Relaxed structures: MgLaAuP2

In MgLaAuP2, every Au atom was replaced by Cu or Ag. Each began in the structure of MgLaAuP2, and the atoms and the lattice relaxed within its symmetry.

MgLaAuP2 (P3m1), relaxed in PBEsol (VASP):
{"group": "P3m1", "cell": {"a": 4.206, "c": 6.868}, "sites": [["Au", "1c", "2/3", "1/3", 0.6629], ["La", "1a", 0, 0, 0.0009], ["Mg", "1b", "1/3", "2/3", 0.3992], ["P", "1b", "1/3", "2/3", 0.7693], ["P", "1c", "2/3", "1/3", 0.2666]]}

MgLaAuP2 (P3m1), relaxed in LDA (GPAW):
{"group": "P3m1", "cell": {"a": 4.183, "c": 6.818}, "sites": [["Au", "1c", "2/3", "1/3", 0.661], ["La", "1a", 0, 0, 0.0014], ["Mg", "1b", "1/3", "2/3", 0.3993], ["P", "1b", "1/3", "2/3", 0.7699], ["P", "1c", "2/3", "1/3", 0.2672]]}

MgLaCuP2 (P3m1), relaxed in LDA (GPAW):
{"group": "P3m1", "cell": {"a": 4.077, "c": 6.775}, "sites": [["Cu", "1c", "2/3", "1/3", 0.6592], ["La", "1a", 0, 0, 0.0002], ["Mg", "1b", "1/3", "2/3", 0.401], ["P", "1b", "1/3", "2/3", 0.7608], ["P", "1c", "2/3", "1/3", 0.2777]]}

MgLaAgP2 (P3m1), relaxed in PBEsol (VASP):
{"group": "P3m1", "cell": {"a": 4.229, "c": 6.883}, "sites": [["Ag", "1c", "2/3", "1/3", 0.6556], ["La", "1a", 0, 0, 0.0022], ["Mg", "1b", "1/3", "2/3", 0.4005], ["P", "1b", "1/3", "2/3", 0.7743], ["P", "1c", "2/3", "1/3", 0.2661]]}

MgLaAgP2 (P3m1), relaxed in LDA (GPAW):
{"group": "P3m1", "cell": {"a": 4.194, "c": 6.829}, "sites": [["Ag", "1c", "2/3", "1/3", 0.6557], ["La", "1a", 0, 0, 0.0023], ["Mg", "1b", "1/3", "2/3", 0.4004], ["P", "1b", "1/3", "2/3", 0.7731], ["P", "1c", "2/3", "1/3", 0.2673]]}

MgLaAgP2 (P3m1), held on the lattice of MgLaAuP2, relaxed in r2SCAN (VASP):
{"group": "P3m1", "cell": {"a": 4.238, "c": 6.976}, "sites": [["Ag", "1c", "2/3", "1/3", 0.6532], ["La", "1a", 0, 0, 0.0022], ["Mg", "1b", "1/3", "2/3", 0.4025], ["P", "1b", "1/3", "2/3", 0.7723], ["P", "1c", "2/3", "1/3", 0.2685]]}

MgLaAgP2 (P3m1), held on the lattice of MgLaAuP2, relaxed in PBEsol (VASP):
{"group": "P3m1", "cell": {"a": 4.206, "c": 6.868}, "sites": [["Ag", "1c", "2/3", "1/3", 0.6552], ["La", "1a", 0, 0, 0.0025], ["Mg", "1b", "1/3", "2/3", 0.4006], ["P", "1b", "1/3", "2/3", 0.7742], ["P", "1c", "2/3", "1/3", 0.2663]]}

MgLaAgP2 (P3m1), held on the lattice of MgLaAuP2, relaxed in LDA (GPAW):
{"group": "P3m1", "cell": {"a": 4.183, "c": 6.817}, "sites": [["Ag", "1c", "2/3", "1/3", 0.6555], ["La", "1a", 0, 0, 0.0025], ["Mg", "1b", "1/3", "2/3", 0.4003], ["P", "1b", "1/3", "2/3", 0.7731], ["P", "1c", "2/3", "1/3", 0.2673]]}
